Relaxed structures: Sb3Pt on amorphous ZrO2

The learned potential PET-MAD made the oxide and the electrode by melting and quenching. DFT then relaxed the atoms toward forces of 0.1 eV/Å.

A periodic stack of oxide and electrode (O84Pt12Sb36Zr42), relaxed in r2SCAN:
174
Lattice="10.5 0 0 0 10.5 0 0 0 27.734" pbc="T T T"
Zr 3.446 2.89 0.079
Zr 1.105 6.276 0.291
Zr 9.439 9.653 0.566
O 8.089 7.938 0.68
Zr 10.08 2.678 0.802
Zr 6.804 1.354 0.95
O 0.496 4.545 1.11
O 0.268 0.692 1.169
O 3.466 0.82 1.184
O 5.301 3.044 1.166
O 0.256 8.057 1.161
O 5.047 8.482 1.204
O 8.051 3.128 1.372
Zr 6.78 4.742 1.731
O 7.744 10.166 1.699
O 4.915 5.97 1.791
O 2.677 3.068 2.015
O 2.159 6.391 2.156
O 2.59 9.114 2.193
Zr 7.115 8.282 2.347
Zr 1.875 0.56 2.46
Zr 3.877 7.547 2.691
O 7.656 6.24 2.776
O 5.961 1.227 2.936
O 0.059 2.732 2.922
Zr 4.432 2.748 3.206
Zr 1.385 4.403 3.154
Zr 0.843 7.928 3.175
O 0.049 6.034 3.515
O 8.804 8.409 3.506
O 6.01 4.129 3.566
O 0.579 9.939 3.609
O 5.548 8.123 3.837
O 8.616 0.979 4.026
O 2.962 1.3 4.028
O 3.268 4.376 4.122
O 2.592 7.633 4.378
Zr 8.872 6.516 4.558
Zr 6.692 0.965 4.878
Zr 9.645 2.664 4.873
O 8.633 4.554 4.942
O 0.918 3.844 5.09
Zr 9.608 9.975 5.091
O 5.08 2.356 5.173
O 10.487 7.974 5.395
Zr 6.493 4.272 5.505
O 7.039 6.517 5.607
O 7.62 9.645 5.7
Zr 5.957 8.277 5.836
O 5.155 10.286 5.753
O 7.585 2.514 5.855
Zr 3.44 0.92 5.955
O 10.274 1.126 5.971
Zr 2.905 4.322 6.137
Zr 2.295 7.946 6.311
O 2.226 9.916 6.408
O 4.841 4.758 6.474
O 4.245 7.783 6.631
O 2.844 2.538 6.932
O 1.947 5.975 7.019
Sb 0.436 5.649 8.57
Sb 5.849 1.763 8.691
Sb 7.46 7.176 8.974
Sb 7.792 3.827 9.247
Sb 10.229 10.06 9.353
Sb 0.054 2.691 9.524
Sb 7.371 10.059 9.605
Sb 3.466 8.893 9.684
Sb 4.605 6.212 10.032
Pt 9.851 7.523 10.232
Pt 1.972 6.668 10.523
Sb 5.431 1.697 11.533
Sb 2.642 2.575 11.523
Pt 0.507 0.857 11.614
Sb 10.317 5.182 11.596
Pt 3.375 10.368 11.855
Sb 7.782 7.603 11.996
Sb 1.212 8.797 11.975
Sb 7.232 4.12 12.07
Pt 6.91 10.071 12.213
Pt 5.577 6.232 12.528
Sb 8.667 1.458 12.612
Sb 3.006 5.558 12.726
Sb 4.561 8.643 13.514
Pt 2.205 1.43 13.822
Pt 1.929 7.54 14.236
Sb 9.785 6.746 14.312
Sb 4.642 2.114 14.678
Pt 7.341 0.763 14.864
Sb 6.194 6.163 15.128
Sb 9.068 9.398 15.349
Sb 1.51 9.937 15.333
Sb 1.034 3.074 15.422
Pt 6.115 8.834 15.768
Sb 8.612 2.899 15.871
Sb 1.985 5.794 16.171
Pt 8.467 5.587 16.315
Sb 4.598 4.282 16.63
Sb 5.485 0.686 16.943
Pt 8.494 8.104 17.559
Sb 4.739 7.744 17.695
Sb 2.296 10.351 18.072
Sb 10.268 6.129 18.203
Sb 1.497 2.651 18.254
Sb 6.992 6.057 18.531
Sb 9.181 2.151 18.623
Sb 9.974 9.837 18.916
Sb 6.741 9.283 19.214
O 6.648 3.661 20.82
O 4.685 5.75 21.043
O 7.027 8.57 21.238
O 5.473 0.54 21.299
O 8.484 5.692 21.409
O 1.141 7.548 21.431
O 3.471 2.474 21.472
Zr 6.583 6.538 21.541
O 1.941 5.119 21.582
Zr 0.002 5.857 21.683
O 8.144 1.588 21.81
O 10.348 3.697 21.857
Zr 5 3.76 21.854
O 1.513 0.896 22.043
O 3.009 9.1 22.007
Zr 0.797 9.522 21.977
Zr 8.243 3.542 22.072
Zr 3.18 6.867 22.079
Zr 7.128 0.02 22.305
Zr 3.743 0.47 22.268
Zr 1.802 3.221 22.495
O 9.288 9.605 22.477
O 5.163 7.442 22.814
O 6.502 5.013 23.003
O 3.564 4.436 23.28
O 5.728 2.675 23.587
O 10.274 6.055 23.604
O 5.407 10.271 23.752
O 2.827 6.921 24.033
O 0.816 9.066 24.048
O 3.182 1.362 24.071
O 8.616 3.473 24.14
O 7.78 0.488 24.383
O 1.364 3.589 24.529
Zr 9.276 9.567 24.488
Zr 5.498 8.283 24.578
O 7.582 8.263 24.565
Zr 6.254 4.378 24.936
O 10.279 0.853 25.101
Zr 2.979 4.964 25.129
Zr 5.161 1.42 25.187
Zr 9.922 5.004 25.277
O 7.89 5.576 25.306
O 4.905 5.937 25.382
Zr 2.043 8.216 25.475
O 3.867 9.119 25.479
Zr 1.716 1.273 25.604
Zr 8.603 1.998 25.564
O 4.32 3.419 25.776
O 1.366 6.146 25.909
O 6.704 2.608 26.065
O 9.387 8.875 26.433
O 3.624 1.184 26.525
Zr 7.936 7.217 26.535
O 9.673 3.405 26.597
O 5.947 7.905 26.564
O 1.756 9.961 26.597
O 9.712 6.191 26.969
O 1.514 2.453 27.223
O 5.753 0.335 27.267
O 3.16 4.993 27.402
O 2.94 7.67 27.402
O 8.647 1.092 27.516
Zr 4.769 6.497 27.542
O 6.643 5.57 27.613
Zr 3.866 9.792 27.644

A periodic stack of oxide and electrode (O84Pt12Sb36Zr42), relaxed in r2SCAN:
174
Lattice="10.5 0 0 0 10.5 0 0 0 27.7972" pbc="T T T"
Zr 6.855 5.861 0.051
Zr 7.058 1.334 0.339
Zr 1.959 3.42 0.314
O 5.765 10.052 0.294
O 2.93 1.576 0.514
Zr 9.325 3.68 0.57
O 0.535 5.022 0.899
O 2.872 6.801 1.232
O 0.266 2.46 1.385
O 0.113 7.626 1.36
Zr 9.062 9.181 1.367
O 8.59 5.506 1.544
O 7.721 3.105 1.604
Zr 2.005 8.813 1.732
O 3.307 3.762 1.845
O 5.835 5.417 1.855
O 5.707 1.565 1.961
O 0.384 10.063 2.013
O 8.428 0.56 2.204
O 3.429 10.183 2.402
Zr 3.794 1.762 2.477
Zr 3.816 5.648 2.626
O 8.024 8.183 2.656
Zr 0.017 6.058 2.765
Zr 10.397 1.267 3.045
Zr 7.366 4.73 3.08
O 1.875 1.852 3.5
O 1.736 5.359 3.631
O 4.649 7.211 3.647
O 2.293 8.21 3.611
Zr 7.074 1.261 3.725
O 6.014 9.956 3.671
O 6.23 3.298 3.859
O 8.939 2.319 4.044
O 9.287 5 3.98
Zr 4.168 9.263 4.197
O 10.319 7.416 4.33
O 4.229 1.36 4.488
O 4.079 4.693 4.529
Zr 7.235 8.487 4.483
O 7.088 6.241 4.625
O 8.253 10.224 4.794
O 0.313 0.412 4.996
Zr 2.206 1.31 5.403
Zr 1.518 7.802 5.513
Zr 2.059 4.603 5.557
Zr 5.063 6.35 5.602
O 2.821 9.813 5.599
O 0.703 3.03 5.745
Zr 5.241 3.077 5.675
O 5.485 8.365 5.684
O 6.953 1.94 5.787
Zr 9.119 6.125 5.754
Zr 9.122 2.626 6.076
O 3.067 6.552 6.089
O 0.612 5.911 6.224
O 8.417 8.023 6.222
O 3.2 2.929 6.306
Zr 9.544 9.888 6.333
O 5.691 4.728 6.598
O 8.702 4.435 6.717
O 0.601 8.805 6.904
O 9.287 1.073 7.312
Sb 5.409 6.78 8.842
Sb 5.212 2.686 9.214
Sb 3.563 9.028 9.18
Sb 2.466 1.621 9.426
Sb 1.865 5.12 9.355
Sb 8.553 3.472 9.882
Sb 0.134 7.437 10.138
Sb 6.018 10.295 10.059
Pt 4.325 5.05 10.451
Pt 0.651 3.224 10.642
Sb 0.005 0.093 10.72
Sb 7.306 5.968 10.825
Pt 2.155 8.848 11.375
Sb 6.263 3.274 11.91
Pt 2.117 1.117 12.081
Sb 2.862 3.626 12.268
Sb 8.26 9.659 12.284
Sb 3.674 6.791 12.378
Pt 9.165 7.05 12.416
Sb 4.309 10.161 12.468
Sb 9.989 4.506 12.652
Sb 8.532 1.929 13.504
Sb 0.915 7.858 13.483
Pt 1.82 5.397 13.911
Sb 1.57 0.857 14.73
Sb 5.124 1.609 14.903
Sb 8.772 6.926 15.149
Sb 9.326 10.057 15.445
Sb 0.951 3.551 15.554
Sb 4.763 4.657 15.609
Pt 7.557 1.5 16.029
Pt 0.847 7.128 16.014
Sb 8.593 4.049 16.182
Sb 6.106 7.636 16.166
Sb 3.177 8.289 16.357
Pt 3.492 0.483 16.616
Pt 2.482 4.956 17.094
Pt 6.353 3.658 17.502
Sb 5.981 10.35 17.479
Pt 9.811 0.551 17.786
Sb 3.833 2.946 18.041
Sb 10.482 8.514 18.115
Sb 0.131 4.916 18.306
Sb 6.408 6.061 18.568
Sb 1.915 0.139 18.719
Sb 3.571 6.716 18.738
Sb 7.689 1.837 18.894
Sb 0.127 2.315 19.61
O 7.938 9.005 20.647
O 4.511 9.68 20.623
O 0.579 5.508 20.828
O 5.589 2.824 21.332
O 1.328 8.417 21.314
O 8.378 3.782 21.441
O 3.18 4.745 21.399
Zr 9.73 8.747 21.491
Zr 2.201 6.441 21.647
Zr 6.251 9.426 21.594
Zr 2.971 9.696 21.884
O 9.765 0.165 21.978
O 9.045 6.803 22.11
Zr 9.754 4.912 22.182
O 2.794 1.344 22.316
Zr 3.921 3.169 22.259
O 3.621 7.699 22.47
O 6.987 0.447 22.712
Zr 6.879 3.407 22.745
O 6.454 7.861 22.863
O 4.646 9.845 23.25
O 5.383 4.667 23.366
O 1.435 6.329 23.554
O 9.463 8.77 23.662
O 1.591 9.872 23.686
Zr 8.899 0.368 23.751
O 0.143 3.969 23.822
O 8.184 4.899 23.883
O 5.215 2.387 23.961
Zr 8.163 7.003 23.998
O 2.829 3.42 24.137
Zr 1.83 1.299 24.16
O 7.913 2.269 24.187
Zr 4.773 7.794 24.182
Zr 5.76 0.545 24.52
O 10.346 1.454 24.694
Zr 0.92 8.164 24.813
Zr 1.643 4.816 25.01
O 9.844 6.655 25.15
O 7.491 10.074 25.127
O 4.087 6.022 25.22
O 2.909 8.187 25.247
Zr 9.182 3.429 25.264
Zr 4.771 4.016 25.316
O 6.691 7.277 25.326
O 3.199 0.923 25.491
O 5.064 9.379 25.698
O 0.53 3.611 26.426
O 5.662 1.539 26.528
O 1.553 6.307 26.455
O 3.125 4.12 26.649
O 0.21 8.58 26.594
O 6.122 4.471 26.662
O 8.774 5.022 26.825
Zr 6.82 8.899 26.752
O 8.514 2.397 26.982
Zr 3.417 7.144 26.979
Zr 4.029 0.222 27.2
Zr 10.134 6.664 27.237
O 5.413 7.239 27.564
O 8.221 10.192 27.631
O 8.209 7.58 27.68
O 2.957 9.045 27.728

A periodic stack of oxide and electrode (O84Pt12Sb36Zr42), relaxed in r2SCAN:
174
Lattice="10.5 0 0 0 10.5 0 0 0 27.743" pbc="T T T"
Zr 4.179 4.067 0.077
Zr 7.877 9.476 0.054
O 5.964 5.273 0.188
O 9.586 3.398 0.304
Zr 7.713 2.123 0.353
O 1.94 8.169 0.403
O 1.084 0.794 0.802
O 9.922 8.909 0.839
O 3.063 5.542 0.871
O 6.348 0.262 1.115
O 8.867 0.632 1.097
O 3.575 10.335 1.232
O 8.274 5.914 1.309
Zr 6.271 6.766 1.547
O 0.433 5.875 1.648
O 1.459 3.344 1.656
O 4.883 8.213 1.732
O 7.551 8.419 1.986
Zr 2.793 1.657 2.1
O 7.555 3.159 2.105
O 4.216 3.481 2.18
Zr 2.696 8.687 2.216
Zr 9.869 3.952 2.363
Zr 10.29 0.128 2.458
Zr 9.492 7.246 2.462
Zr 2.507 4.836 2.944
Zr 5.726 9.775 2.983
O 1.911 0.059 3.077
O 0.571 8.548 3.105
O 4.519 1.026 3.226
O 10.187 2.105 3.225
Zr 5.968 2.566 3.222
O 2.746 6.872 3.197
O 6.128 6.198 3.401
O 9.006 5.328 3.53
O 6.946 0.872 3.762
O 0.759 4.452 4.035
O 3.95 9.084 3.996
O 2.538 2.426 4.114
O 9.341 10.178 4.146
O 9.073 7.501 4.546
O 3.365 5.029 4.807
O 6.598 9.022 4.769
O 5.953 3.49 4.907
Zr 2.95 0.242 4.994
Zr 6.679 6.974 5.109
Zr 3.107 7.194 5.175
Zr 0.697 2.613 5.256
Zr 0.136 8.906 5.332
Zr 9.838 5.594 5.356
Zr 7.864 0.014 5.468
O 0.943 0.611 5.532
O 0.955 6.846 5.564
O 2.233 8.96 5.852
Zr 3.867 3.341 6.043
O 9.558 3.663 5.998
O 4.927 7.043 5.974
O 4.111 1.338 6.096
O 7.757 5.593 6.117
O 7.584 1.677 6.523
O 1.973 3.298 6.619
Zr 7.151 3.614 6.622
O 9.154 9.396 6.567
O 5.331 3.777 7.362
Sb 9.854 6.643 8.654
Sb 1.383 0.29 9.081
Sb 8.925 0.543 9.211
Sb 7.754 8.315 9.66
Sb 7.97 4.673 9.787
Sb 0.632 3.001 10
Sb 2.029 7.196 10.002
Sb 3.786 3.348 10.233
Sb 5.135 5.922 10.434
Pt 10.304 8.85 10.442
Pt 8.672 2.4 11.111
Pt 2.518 9.547 11.139
Sb 5.023 9.999 11.061
Sb 6.012 2.182 11.579
Pt 7.3 6.697 11.765
Pt 1.882 3.484 12.28
Sb 9.283 0.123 12.401
Sb 9.902 7.021 12.433
Sb 1.682 0.975 12.624
Sb 2.407 6.016 12.608
Sb 9.772 3.61 13.258
Pt 5.061 5.93 13.32
Sb 6.114 8.564 13.298
Pt 3.279 8.327 13.633
Sb 4.974 3.376 13.998
Sb 7.755 5.562 14.188
Sb 0.814 8.615 14.418
Pt 2.796 2.194 14.76
Sb 4.145 10.412 15.179
Sb 7.176 2.33 15.712
Sb 4.139 6.806 15.727
Sb 0.568 0.953 15.757
Pt 9.653 3.184 15.939
Sb 1.542 4.261 15.949
Pt 6.022 8.65 16.147
Sb 8.206 10.061 16.106
Sb 7.835 6.731 16.843
Sb 0.389 7.117 16.766
Pt 2.652 0.613 17.313
Pt 3.528 3.397 17.415
Sb 5.828 2.333 18.205
Sb 4.695 5.555 18.213
Sb 5.004 9.923 18.24
Sb 9.661 2.777 18.506
Sb 1.083 9.434 18.519
Sb 8.789 10.496 18.869
Sb 2.054 2.472 19.244
Sb 7.481 4.56 19.467
O 1.79 6.22 20.559
O 4.385 4.33 21.058
O 5.118 1.247 21.257
O 4.489 7.763 21.261
O 2.53 10.017 21.253
Zr 4.5 9.792 21.411
O 7.305 3.784 21.456
Zr 3.539 6.098 21.509
O 9.982 8.235 21.462
O 0.409 1.342 21.868
O 9.892 4.652 21.877
Zr 5.404 3.009 22.045
Zr 0.494 6.455 21.985
Zr 0.752 9.881 22.069
O 6.427 9.401 22.421
O 7.036 6.46 22.613
Zr 8.133 8.381 22.554
Zr 0.492 3.093 22.736
O 1.919 7.618 22.939
O 1.741 4.864 22.958
Zr 8.23 4.734 23.104
O 9.254 9.951 23.382
O 4.239 5.642 23.467
O 4.067 10.062 23.485
O 9.474 6.735 23.56
O 4.181 2.663 23.742
O 6.453 3.977 23.8
O 9.342 2.908 23.885
O 1.507 10.094 23.919
O 7.007 1.153 24.134
O 1.727 2.642 24.343
Zr 5.932 6.399 24.297
Zr 2.921 0.957 24.517
O 7.412 8.294 24.5
Zr 5.888 9.797 24.519
Zr 2.927 4.457 24.623
O 4.743 7.969 24.743
Zr 2.641 8.245 24.705
Zr 8.979 0.882 24.824
O 7.726 5.741 25.162
Zr 6.012 2.662 25.327
O 4.78 0.957 25.496
Zr 9.214 7.495 25.485
O 2.666 6.365 25.596
O 4.653 4.232 25.816
O 0.811 8.013 25.837
O 0.218 1.197 26.114
O 9.32 9.518 26.105
O 2.734 10.021 26.123
O 7.619 3.411 26.395
O 7.759 0.829 26.494
O 1.948 4.208 26.604
O 10.029 5.902 26.617
O 5.976 9.458 26.63
O 7.858 7.478 27.082
Zr 0.707 9.738 27.064
Zr 8.133 5.233 27.178
Zr 0.965 2.609 27.426
Zr 1.463 6.301 27.372
Zr 4.765 0.358 27.489
O 5.643 2.347 27.544
O 3.128 2.159 27.701

A periodic stack of oxide and electrode (O84Pt12Sb36Zr42), relaxed in r2SCAN:
174
Lattice="10.5 0 0 0 10.5 0 0 0 27.825" pbc="T T T"
O 5.887 3.882 0.063
Zr 0.124 7.263 0.06
Zr 7.006 8.757 0.143
Zr 3.349 9.631 0.111
O 7.876 0.079 0.231
Zr 7.496 5.338 0.161
O 8.432 3.196 0.256
Zr 6.614 1.915 0.359
Zr 3.959 6.064 0.556
O 1.958 6.152 0.656
O 10.186 1.378 1.025
O 8.137 7.352 1.184
O 0.365 3.851 1.323
O 2.392 0.28 1.387
O 3.629 8.056 1.388
O 10.299 9.141 1.374
O 5.065 1.5 1.703
O 3.239 4.243 1.763
O 5.944 9.149 2.005
O 7.793 4.735 2.14
O 0.022 6.622 2.058
O 5.251 6.216 2.182
O 7.479 1.86 2.275
Zr 9.119 3.067 2.291
Zr 0.749 0.316 2.526
Zr 1.426 5.158 2.502
Zr 3.74 2.527 2.824
Zr 9.281 7.945 3.027
Zr 6.493 0.295 3.193
Zr 4.578 8.002 3.228
O 8.317 9.771 3.348
O 9.939 1.641 3.618
O 2.016 1.671 3.566
Zr 6.487 5.286 3.558
O 2.662 6.666 3.63
O 10.151 4.25 3.729
O 5.035 3.812 3.866
O 0.312 9.398 4.034
O 7.794 6.86 4.101
O 4.842 1.252 4.312
O 2.284 4.1 4.352
O 3.254 9.088 4.52
O 5.833 9.231 4.544
O 10.354 6.909 4.712
O 5.231 6.577 4.799
Zr 0.667 2.802 4.943
O 7.423 1.219 4.965
O 7.459 4.127 4.989
Zr 1.659 7.844 4.997
Zr 9.134 0.156 5.135
Zr 3.631 5.286 5.35
Zr 9.149 5.357 5.497
Zr 5.88 2.637 5.553
O 0.12 1.198 6.039
Zr 6.913 7.822 5.971
Zr 4.544 10.107 5.981
O 8.37 9.135 6.141
O 10.403 4.099 6.321
O 2.484 6.606 6.305
O 4.677 4.035 6.435
O 7.978 6.339 6.766
O 5.307 1.208 6.864
O 5.382 8.669 7.002
Sb 1.639 10.107 7.874
Sb 8.854 2.294 8.513
Sb 2.444 2.842 8.815
Sb 7.11 10.471 8.907
Sb 1.324 5.69 9.345
Sb 5.36 4.87 9.54
Pt 0.518 1.251 9.78
Sb 8.919 6.424 10.027
Sb 2.483 8.347 9.983
Pt 7.787 3.95 10.348
Sb 9.255 9.929 10.715
Pt 4.09 2.852 10.867
Sb 5.117 7.362 10.896
Sb 6.501 1.718 11.033
Sb 2.788 0.651 11.393
Sb 9.918 2.844 11.571
Sb 1.065 5.243 12.112
Sb 7.312 5.205 12.679
Sb 0.99 8.519 12.726
Pt 0.572 0.707 12.812
Pt 9.41 6.78 12.757
Pt 8.206 0.815 12.877
Sb 4.255 3.527 13.421
Sb 4.148 6.433 13.447
Sb 7.568 8.648 13.489
Sb 3.947 9.985 14.278
Sb 8.621 3.213 14.39
Sb 1.79 2.377 14.496
Pt 2.452 7.849 14.916
Sb 9.524 10.247 14.945
Sb 0.186 6.309 15.153
Pt 5.554 7.918 15.21
Pt 7.493 1.452 15.894
Pt 0.139 3.773 16.092
Sb 5.218 2.707 16.178
Pt 3.195 1.041 16.324
Sb 7.041 6.019 16.319
Sb 1.531 9.443 16.968
Sb 6.359 9.783 16.963
Sb 3.804 7.091 17.215
Pt 10.068 1.02 17.299
Sb 9.39 7.189 17.661
Sb 8.577 3.095 17.787
Sb 1.671 2.392 18.056
Sb 1.141 5.251 18.158
Sb 5.547 4.654 18.282
Sb 3.943 10.023 18.538
Sb 8.656 9.838 18.752
O 0.3 9.852 21.19
O 7.179 2.059 21.252
O 0.273 2.833 21.264
O 5.273 7.081 21.267
O 7.626 5.519 21.42
O 2.798 1.16 21.584
O 0.082 6.473 21.63
O 5.546 10.02 21.612
O 2.775 8.03 21.841
Zr 7.356 0.164 21.913
O 4.839 4.137 21.905
Zr 6.871 3.773 22.102
Zr 0.629 1.117 22.169
Zr 0.211 4.594 22.244
O 2.323 4.686 22.235
Zr 0.743 8.281 22.239
Zr 3.863 6.246 22.328
Zr 6.966 7.075 22.328
O 8.133 8.783 22.494
Zr 3.722 9.963 22.467
Zr 3.386 2.865 22.611
O 9.215 1.009 22.936
O 8.76 3.958 23.257
O 1.847 9.832 23.49
O 1.545 2.261 23.686
O 5.511 6.274 23.679
O 4.119 1.156 23.81
O 6.942 0.255 23.936
O 6.432 3.092 23.975
O 0.429 5.075 24.219
O 2.994 6.831 24.213
O 8.097 6.862 24.22
O 0.002 8.375 24.202
O 4.499 9.017 24.237
Zr 8.254 1.955 24.527
O 3.586 3.709 24.515
Zr 8.551 8.954 24.665
Zr 8.973 5.229 25.024
Zr 2.027 8.578 25.219
Zr 2.168 5.247 25.302
Zr 5.295 0.222 25.373
O 9.08 0.247 25.53
Zr 2.467 1.855 25.49
Zr 5.134 7.291 25.464
O 9.392 3.188 25.637
Zr 5.408 3.679 25.734
O 6.627 8.793 25.737
O 7.133 4.916 25.912
O 3.052 10.38 25.946
O 6.767 1.793 26.097
O 1.158 6.773 26.104
O 4.165 5.396 26.333
O 4.336 2.037 26.378
O 1.732 3.63 26.477
O 0.784 1.259 26.553
O 3.595 7.916 26.612
O 9.07 8.45 26.763
O 9.407 5.624 27.097
O 1.193 9.06 27.108
Zr 10.483 2.978 27.345
O 5.265 10.156 27.41
Zr 9.926 10.326 27.387
O 5.989 6.877 27.45

A periodic stack of oxide and electrode (O84Pt12Sb36Zr42), relaxed in r2SCAN:
174
Lattice="10.5 0 0 0 10.5 0 0 0 27.4441" pbc="T T T"
Zr 1.757 2.305 0.155
Zr 1.866 7.885 0.184
Zr 9.452 0.192 0.346
Zr 7.121 2.685 0.693
O 3.053 3.842 0.699
Zr 9.574 5.337 0.692
O 3.443 6.346 1.043
O 3.048 0.971 1.118
O 0.754 6.395 1.084
O 5.519 9.419 1.119
O 0.526 3.744 1.211
O 6.127 6.906 1.456
O 0.473 1.147 1.592
O 8.24 9.081 1.634
O 5.635 4.159 1.72
O 2.793 8.858 1.677
O 5.78 1.523 1.801
O 8.364 4.014 1.814
O 8.332 1.222 1.946
Zr 2.07 5.046 2.082
O 8.887 6.443 2.333
Zr 4.421 7.738 2.337
Zr 6.794 10.304 2.616
Zr 2.054 0.122 2.694
Zr 7.046 5.597 2.818
Zr 9.9 2.394 2.988
Zr 5.08 2.866 3.313
O 0.506 9.047 3.303
O 3.219 4.025 3.456
O 2.593 6.614 3.493
Zr 9.185 8.101 3.48
O 3.561 1.464 3.702
O 0.247 4.135 3.737
O 5.195 6.349 3.71
O 5.414 8.993 3.709
O 1.048 1.45 4.051
O 6.703 3.956 4.09
O 2.942 9.561 4.169
O 8.024 9.637 4.223
O 6.02 1.081 4.283
O 7.557 6.99 4.392
O 9.051 1.644 4.668
O 10.44 6.898 4.904
Zr 1.676 8.096 4.912
Zr 3.796 5.591 5.082
Zr 4.339 0.103 5.161
Zr 2.471 2.797 5.191
O 4.531 3.562 5.426
Zr 5.94 7.732 5.354
Zr 10.44 4.877 5.583
O 3.673 7.588 5.693
Zr 7.522 0.593 5.829
O 2.062 4.94 5.814
Zr 0.154 0.831 5.998
O 8.559 4.592 6.1
O 1.001 9.512 6.089
O 3.084 1.203 6.24
O 0.675 2.852 6.207
Zr 6.655 4.055 6.196
O 5.929 9.646 6.222
O 5.621 5.917 6.267
O 6.748 2.165 6.713
O 9.062 0.22 6.959
Sb 10.416 5.621 8.671
Sb 1.281 1.053 8.814
Sb 3.483 3.957 8.853
Sb 8.536 7.77 9.311
Sb 6.201 4.205 9.441
Sb 3.69 10.153 9.543
Sb 0.407 9.183 10.007
Sb 2.302 6.437 10.059
Sb 5.823 1.511 10.569
Sb 0.117 2.018 11.226
Sb 9.479 5.076 11.355
Sb 2.603 3.394 11.556
Sb 5.595 6.577 11.595
Sb 8.131 10.051 11.872
Pt 8.134 7.303 11.953
Pt 1.407 5.589 12.438
Sb 3.05 10.147 12.4
Pt 0.284 10.189 12.485
Pt 4.415 1.933 12.816
Sb 10.493 7.652 13.229
Sb 5.479 4.319 13.565
Pt 4.729 8.45 13.581
Sb 6.206 0.259 13.863
Sb 8.348 3.006 14.096
Sb 3.265 6.385 14.24
Sb 7.043 7.361 14.381
Sb 0.51 4.127 14.586
Sb 2.913 2.461 14.942
Sb 10.181 0.421 14.958
Pt 7.14 4.92 15.541
Pt 7.677 1.091 15.949
Sb 3.668 9.328 15.905
Pt 4.208 4.519 16.029
Sb 0.119 7.122 16.178
Pt 1.802 0.662 16.579
Pt 2.744 7.037 16.86
Pt 7.476 7.934 16.919
Pt 9.949 9.522 17.185
Sb 6.351 3.135 17.341
Sb 0.407 3.083 17.372
Sb 6.076 10.088 17.51
Sb 8.696 5.518 17.685
Sb 5.431 6.403 17.681
Sb 2.669 4.689 18.279
Sb 8.801 1.29 18.379
Sb 3.341 1.654 18.439
Sb 1.728 8.992 18.378
Sb 8.428 8.756 19.202
O 2.297 1.135 20.064
O 10.069 6.716 21.058
O 6.874 0.749 21.258
O 9.997 1.38 21.325
O 1.237 3.807 21.273
O 5.033 4.512 21.333
O 6.629 6.93 21.441
O 8.394 3.916 21.461
O 2.902 6.657 21.472
O 4.565 9.859 21.476
Zr 1.389 1.74 21.652
Zr 3.137 4.713 21.658
O 1.257 9.253 21.726
Zr 10.056 4.997 22.037
Zr 6.422 8.809 21.963
Zr 8.262 1.892 22.078
Zr 3.125 8.524 22.071
Zr 6.739 5.09 22.211
O 3.407 2.388 22.314
Zr 5.197 1.185 22.426
Zr 10.298 8.131 22.449
O 8.41 8.913 22.555
O 6.476 2.76 22.921
O 4.876 7.926 23.247
O 8.547 5.838 23.294
O 0.596 6.497 23.433
O 6.411 10.204 23.554
O 0.042 3.806 23.683
O 2.726 4.605 23.68
O 1.51 1.205 23.791
O 8.839 1.208 23.987
O 2.644 8.945 23.992
O 6.165 5.131 24.165
O 4.734 1.611 24.35
O 10.269 9.236 24.413
Zr 2.959 2.627 24.45
Zr 8.152 9.691 24.508
O 8.093 3.586 24.895
Zr 1.22 5.353 24.918
Zr 6.089 3.115 25.007
O 7.515 7.816 25.121
Zr 9.802 2.635 25.184
Zr 7.883 5.741 25.215
Zr 4.22 8.022 25.154
Zr 1.409 10.133 25.221
O 4.276 3.86 25.729
O 1.418 3.381 25.807
O 2.384 6.731 25.902
O 9.929 5.128 26.044
O 5.464 9.367 26.008
O 2.931 1.282 26.106
O 0.303 1.06 26.334
O 5.284 6.77 26.412
O 2.995 9.253 26.457
O 8.067 9.905 26.581
O 5.972 1.706 26.657
O 6.646 4.303 26.793
O 8.787 2.159 27.073
Zr 4.544 0.322 27.153
O 8.168 6.537 27.208
Zr 6.894 8.164 27.242
O 0.414 9.184 27.256
Zr 4.727 5.003 27.366
